Relaxed structures from a DFT study of W on Ru's site at the antiphase boundary on (112) in RuAl (Pm-3m)

They can include metastable forms and reference structures, such as a clean host or a free molecule. Learned potentials proposed many of the starting structures, and made any amorphous part.

A guest at one site (Al80Ru79W), relaxed in r2SCAN:
160
Lattice="8.4377 0 0 0 10.334 0 0 -1.3438 24.4593" pbc="T T T"
Al 6.178 1.008 0.44
Al 2.139 1.083 0.547
Ru 2.051 3.639 0.599
Al 6.32 6.244 0.563
Al 2.116 6.257 0.568
Ru 2.12 8.842 0.555
Ru 6.324 8.833 0.57
Ru 6.468 3.555 0.663
Ru 4.22 1.96 1.78
W 8.256 2.008 1.849
Al 4.214 4.546 1.786
Al 0.036 4.704 1.774
Ru 4.217 7.133 1.786
Ru 8.43 7.15 1.788
Al 0.034 9.615 1.768
Al 4.215 9.72 1.786
Ru 6.47 0.383 2.918
Ru 2.049 0.292 2.979
Al 2.189 2.848 3.032
Ru 2.116 5.42 3.019
Ru 6.326 5.429 3.005
Al 2.119 8.008 3.005
Al 6.315 8.024 3.01
Al 6.121 2.926 3.14
Ru 8.416 3.584 4.079
Al 4.213 1.119 4.222
Al 4.219 6.317 4.22
Al 8.435 6.26 4.228
Ru 8.434 8.845 4.224
Ru 4.222 8.896 4.211
Ru 4.161 3.741 4.289
Al 0.032 1.039 4.39
Al 6.334 4.566 5.445
Ru 2.103 7.149 5.445
Ru 6.32 7.149 5.443
Al 2.106 9.731 5.443
Al 6.327 9.732 5.433
Ru 2.114 1.985 5.458
Ru 6.324 1.971 5.459
Al 2.047 4.569 5.453
Ru 8.429 0.238 6.718
Ru 4.214 0.258 6.657
Al 4.217 2.828 6.696
Al 8.433 2.833 6.661
Ru 4.204 5.426 6.652
Ru 8.421 5.416 6.654
Al 4.213 8.01 6.66
Al 8.431 7.991 6.667
Al 2.112 1.101 7.902
Al 6.309 1.102 7.907
Ru 2.099 3.698 7.879
Ru 6.323 3.698 7.875
Al 2.1 6.268 7.891
Al 6.313 6.269 7.891
Ru 2.101 8.861 7.877
Ru 6.323 8.862 7.874
Ru 4.209 1.974 9.141
Ru 8.43 1.969 9.125
Al 4.211 4.562 9.055
Al 8.429 4.556 9.058
Ru 4.209 7.14 9.124
Ru 8.427 7.13 9.122
Al 4.211 9.729 9.054
Al 8.43 9.713 9.087
Al 2.098 7.918 10.249
Al 6.32 7.919 10.247
Al 2.097 2.753 10.254
Al 6.322 2.754 10.252
Ru 2.103 0.171 10.461
Ru 6.318 0.171 10.461
Ru 2.101 5.339 10.456
Ru 6.32 5.34 10.457
Al 8.429 1.101 11.45
Al 4.21 6.269 11.449
Al 8.43 6.267 11.448
Al 4.211 1.101 11.46
Ru 4.21 8.856 11.55
Ru 4.21 3.692 11.551
Ru 8.428 3.691 11.553
Ru 8.429 8.851 11.556
Ru 2.101 4.06 12.834
Ru 6.319 4.06 12.834
Ru 2.101 9.227 12.837
Ru 6.319 9.226 12.836
Al 2.099 1.482 12.936
Al 6.322 1.482 12.937
Al 2.101 6.649 12.935
Al 6.32 6.649 12.934
Ru 4.21 2.413 13.928
Ru 8.429 2.412 13.931
Ru 4.21 7.58 13.929
Ru 8.429 7.579 13.933
Al 4.211 -0.169 14.135
Al 8.429 -0.168 14.134
Al 4.21 4.999 14.133
Al 8.429 5.001 14.129
Ru 2.101 0.611 15.26
Ru 6.32 0.611 15.261
Al 2.102 3.19 15.326
Al 6.318 3.189 15.325
Ru 2.101 5.778 15.26
Ru 6.32 5.777 15.26
Al 2.102 8.355 15.329
Al 6.319 8.355 15.328
Al 4.21 1.485 16.48
Al 8.429 1.482 16.486
Ru 4.21 4.055 16.511
Ru 8.428 4.055 16.504
Al 4.211 6.649 16.485
Al 8.43 6.65 16.486
Ru 4.21 9.221 16.51
Ru 8.429 9.22 16.508
Al 2.099 -0.256 17.709
Al 6.323 -0.256 17.712
Ru 2.103 2.324 17.723
Ru 6.318 2.323 17.723
Al 2.099 4.912 17.711
Al 6.319 4.912 17.713
Ru 2.103 7.488 17.727
Ru 6.319 7.488 17.726
Ru 4.21 0.608 18.923
Ru 8.431 0.608 18.936
Al 4.211 3.19 18.937
Al 8.43 3.198 18.914
Ru 4.208 5.774 18.937
Ru 8.428 5.776 18.933
Al 4.212 8.357 18.936
Al 8.429 8.358 18.934
Ru 2.1 -1.108 20.148
Al 6.314 1.472 20.146
Al 2.111 1.474 20.151
Ru 2.102 4.061 20.153
Ru 6.321 4.058 20.155
Al 2.098 6.641 20.16
Al 6.316 6.639 20.158
Ru 6.323 9.224 20.152
Al 4.217 -0.239 21.349
Ru 8.43 2.357 21.327
Al 8.433 -0.242 21.378
Ru 4.215 2.345 21.372
Al 4.213 4.92 21.38
Al 8.431 4.935 21.37
Ru 4.205 7.507 21.37
Ru 8.422 7.512 21.367
Ru 2.119 0.61 22.576
Ru 6.321 0.625 22.573
Al 2.106 3.194 22.598
Al 6.329 3.194 22.608
Ru 2.104 5.778 22.587
Ru 6.32 5.778 22.588
Al 2.059 8.358 22.58
Al 6.328 8.362 22.589
Al 0.029 1.514 23.679
Ru 4.166 -1.139 23.759
Al 4.215 1.472 23.815
Ru 4.223 4.03 23.818
Ru 8.434 4.071 23.797
Al 4.22 6.615 23.807
Al 8.435 6.66 23.799
Ru 8.421 -1.044 23.879

A guest at one site (Al80Ru79W), relaxed in r2SCAN:
160
Lattice="8.4377 0 0 0 10.334 0 0 -1.3438 24.4593" pbc="T T T"
Al 2.107 1.11 0.564
Al 6.326 1.104 0.565
Ru 6.326 3.687 0.552
W 2.107 3.886 0.573
Al 6.326 6.264 0.567
Al 2.107 6.533 0.563
Ru 2.107 8.942 0.567
Ru 6.326 8.854 0.564
Ru 0.051 2.031 1.754
Ru 4.163 2.031 1.754
Ru 4.224 7.146 1.794
Ru 8.428 7.146 1.794
Al 4.236 9.743 1.79
Al 8.416 9.743 1.79
Al 4.375 4.587 1.878
Al 8.277 4.587 1.878
Ru 2.107 5.3 2.827
Ru 2.107 0.229 3.004
Ru 6.326 0.278 3
Al 6.326 2.841 3.01
Al 2.107 7.985 3.006
Al 6.326 8.037 3.004
Al 2.107 2.755 3.113
Ru 6.326 5.468 3.071
Al 4.215 1.117 4.213
Al 8.436 1.117 4.213
Ru 0.001 3.694 4.239
Ru 4.213 3.694 4.239
Al 0.031 6.283 4.225
Al 4.183 6.283 4.225
Ru 4.216 8.867 4.223
Ru 8.436 8.867 4.223
Ru 6.326 1.979 5.447
Al 2.107 4.566 5.424
Ru 2.107 7.14 5.438
Ru 6.326 7.148 5.444
Al 2.107 9.722 5.441
Al 6.326 9.738 5.433
Ru 2.107 1.965 5.488
Al 6.326 4.556 5.464
Ru 4.216 0.267 6.654
Ru 8.436 0.267 6.654
Al 4.227 2.847 6.675
Al 8.425 2.847 6.675
Ru 0.001 5.438 6.655
Ru 4.213 5.438 6.655
Al 4.217 8.013 6.663
Al 8.435 8.013 6.663
Al 2.107 1.095 7.917
Al 6.326 1.11 7.892
Ru 2.107 3.701 7.866
Ru 6.326 3.705 7.885
Al 2.107 6.272 7.895
Al 6.326 6.274 7.894
Ru 2.107 8.865 7.869
Ru 6.326 8.872 7.868
Ru 4.217 1.981 9.123
Ru 8.434 1.981 9.123
Al 0 4.573 9.052
Al 4.213 4.573 9.052
Ru 4.217 7.151 9.12
Ru 8.435 7.151 9.12
Al 4.215 9.737 9.051
Al 8.437 9.737 9.051
Al 2.107 2.762 10.246
Al 2.107 7.929 10.246
Al 6.326 7.927 10.247
Al 6.326 2.758 10.254
Ru 6.326 0.179 10.45
Ru 2.107 0.178 10.454
Ru 2.107 5.348 10.452
Ru 6.326 5.347 10.451
Al 4.216 1.11 11.446
Al 8.435 1.11 11.446
Al 4.218 6.279 11.443
Al 8.433 6.279 11.443
Ru 4.215 3.699 11.545
Ru 8.436 3.699 11.545
Ru 4.217 8.866 11.546
Ru 8.435 8.866 11.546
Ru 2.107 4.062 12.828
Ru 6.326 4.063 12.828
Ru 2.107 9.229 12.83
Ru 6.326 9.23 12.827
Al 2.107 1.484 12.928
Al 6.326 1.483 12.93
Al 2.107 6.652 12.922
Al 6.326 6.651 12.931
Ru 4.216 2.415 13.922
Ru 8.435 2.415 13.922
Ru 4.216 7.582 13.922
Ru 8.436 7.582 13.922
Al 4.217 -0.166 14.127
Al 8.435 -0.166 14.127
Al 4.218 5.002 14.125
Al 8.433 5.002 14.125
Ru 2.107 5.784 15.246
Ru 2.107 0.614 15.253
Ru 6.326 0.612 15.254
Al 2.107 3.193 15.32
Al 6.326 3.192 15.315
Ru 6.326 5.782 15.257
Al 2.107 8.36 15.321
Al 6.326 8.358 15.32
Al 4.215 1.485 16.478
Al 8.437 1.485 16.478
Ru 4.219 4.058 16.501
Ru 8.432 4.058 16.501
Al 4.216 6.653 16.48
Al 8.436 6.653 16.48
Ru 4.218 9.223 16.504
Ru 8.433 9.223 16.504
Al 2.107 -0.25 17.703
Al 6.326 -0.249 17.708
Ru 2.107 2.327 17.718
Ru 6.326 2.328 17.708
Al 2.107 4.928 17.675
Al 6.326 4.916 17.71
Ru 2.107 7.497 17.717
Ru 6.326 7.495 17.723
Ru -0.001 0.61 18.925
Ru 4.214 0.609 18.925
Al 4.227 3.191 18.926
Al 8.425 3.191 18.926
Ru 4.216 5.778 18.93
Ru 8.436 5.778 18.93
Al 4.215 8.36 18.936
Al 8.436 8.36 18.936
Ru 2.107 -1.094 20.144
Al 6.326 1.482 20.13
Ru 2.107 4.091 20.088
Ru 6.326 -1.105 20.151
Al 2.107 1.484 20.151
Ru 6.326 4.069 20.156
Al 6.326 6.639 20.162
Al 2.107 6.665 20.15
Al 0.019 -0.248 21.364
Al 4.195 -0.248 21.364
Ru 4.23 2.34 21.359
Ru 8.422 2.34 21.358
Al 4.216 4.918 21.378
Al 8.436 4.918 21.378
Ru 4.22 7.504 21.367
Ru 8.431 7.504 21.367
Al 2.107 3.237 22.399
Ru 6.326 0.593 22.544
Ru 2.107 0.678 22.64
Al 6.326 3.199 22.602
Ru 2.107 5.797 22.573
Ru 6.326 5.751 22.607
Al 6.326 8.346 22.592
Al 2.107 8.39 22.569
Ru 4.215 -1.117 23.802
Ru 8.437 -1.117 23.802
Al 4.295 1.411 23.752
Al 8.357 1.411 23.752
Al 4.221 6.638 23.808
Al 8.43 6.638 23.808
Ru 0.145 3.96 23.889
Ru 4.069 3.96 23.889
